Relaxed structures: MgCdI4

In MgCdI4, one Cd atom in 4 was replaced by Al, Cu or In. All runs used one cell of 24 atoms, in which the atoms and the lattice relaxed.

MgCdI4 (R-3m), relaxed in r2SCAN+D3(BJ):
{"group": "R-3m", "cell": {"a": 4.206, "c": 41.52}, "sites": [["Cd", "3b", 0, 0, 0.5], ["I", "6c", 0, 0, 0.2086], ["I", "6c", 0, 0, 0.373], ["Mg", "3a", 0, 0, 0]]}

MgCdI4 (R-3m), relaxed in rVV10:
{"group": "R-3m", "cell": {"a": 4.254, "c": 40.954}, "sites": [["Cd", "3b", 0, 0, 0.5], ["I", "6c", 0, 0, 0.21], ["I", "6c", 0, 0, 0.3741], ["Mg", "3a", 0, 0, 0]]}

Al substituting for Cd in MgCdI4 (R-3m), 1 in 4, spin-polarized, relaxed in r2SCAN+D3(BJ):
{"group": "R-3m", "cell": {"a": 8.38, "c": 41.559}, "sites": [["Al", "3b", 0, 0, 0.5], ["Cd", "9d", 0, 0.5, 0.5], ["I", "6c", 0, 0, 0.2085], ["I", "6c", 0, 0, 0.373], ["I", "18h", 0.0001, 0.5001, 0.6268], ["I", "18h", 0.0039, 0.502, 0.2085], ["Mg", "3a", 0, 0, 0], ["Mg", "9e", 0, 0.5, 0]]}

Al substituting for Cd in MgCdI4 (R-3m), 1 in 4, spin-polarized, relaxed in rVV10:
{"group": "R-3m", "cell": {"a": 8.475, "c": 41.006}, "sites": [["Al", "3b", 0, 0, 0.5], ["Cd", "9d", 0, 0.5, 0.5], ["I", "6c", 0, 0, 0.21], ["I", "6c", 0, 0, 0.3741], ["I", "18h", 0.0001, 0.5001, 0.6258], ["I", "18h", 0.0032, 0.5016, 0.2099], ["Mg", "3a", 0, 0, 0], ["Mg", "9e", 0, 0.5, 0]]}

Cu substituting for Cd in MgCdI4 (R-3m), 1 in 4, spin-polarized, relaxed in r2SCAN+D3(BJ):
{"group": "C2/m", "cell": {"a": 14.563, "b": 8.314, "c": 14.531, "beta": 108.32}, "sites": [["Cd", "2b", 0, 0.5, 0], ["Cd", "4e", 0.25, 0.25, 0], ["Cu", "2a", 0, 0, 0], ["I", "4i", 0.1276, 0.5, 0.3793], ["I", "4i", 0.1299, 0, 0.3803], ["I", "4i", 0.2052, 0.5, 0.1272], ["I", "4i", 0.2238, 0, 0.1294], ["I", "8j", 0.0359, 0.2255, 0.8828], ["I", "8j", 0.1208, 0.2492, 0.6201], ["Mg", "2c", 0, 0, 0.5], ["Mg", "2d", 0, 0.5, 0.5], ["Mg", "4f", 0.25, 0.25, 0.5]]}

Cu substituting for Cd in MgCdI4 (R-3m), 1 in 4, spin-polarized, relaxed in rVV10:
{"group": "C2/m", "cell": {"a": 14.716, "b": 8.413, "c": 14.373, "beta": 108.72}, "sites": [["Cd", "2b", 0, 0.5, 0], ["Cd", "4e", 0.25, 0.25, 0], ["Cu", "2a", 0, 0, 0], ["I", "4i", 0.1259, 0.5, 0.376], ["I", "4i", 0.1296, 0, 0.3775], ["I", "4i", 0.2068, 0.5, 0.1315], ["I", "4i", 0.2241, 0, 0.1331], ["I", "8j", 0.0345, 0.2262, 0.8783], ["I", "8j", 0.1216, 0.2488, 0.6232], ["Mg", "2c", 0, 0, 0.5], ["Mg", "2d", 0, 0.5, 0.5], ["Mg", "4f", 0.25, 0.25, 0.5]]}

In substituting for Cd in MgCdI4 (R-3m), 1 in 4, spin-polarized, relaxed in r2SCAN+D3(BJ):
{"group": "R-3m", "cell": {"a": 8.441, "c": 41.636}, "sites": [["Cd", "9e", 0, 0.5, 0], ["I", "6c", 0, 0, 0.1271], ["I", "6c", 0, 0, "7/24"], ["I", "18h", 0.0003, 0.5001, 0.8728], ["I", "18h", 0.0098, 0.5049, 0.2904], ["In", "3a", 0, 0, 0], ["Mg", "3b", 0, 0, 0.5], ["Mg", "9d", 0, 0.5, 0.5]]}

In substituting for Cd in MgCdI4 (R-3m), 1 in 4, spin-polarized, relaxed in rVV10:
{"group": "R-3m", "cell": {"a": 8.536, "c": 41.078}, "sites": [["Cd", "9d", 0, 0.5, 0.5], ["I", "6c", 0, 0, 0.2098], ["I", "6c", 0, 0, 0.374], ["I", "18h", 0.0005, 0.5002, 0.3738], ["I", "18h", 0.0112, 0.5056, 0.7888], ["In", "3b", 0, 0, 0.5], ["Mg", "3a", 0, 0, 0], ["Mg", "9e", 0, 0.5, 0]]}
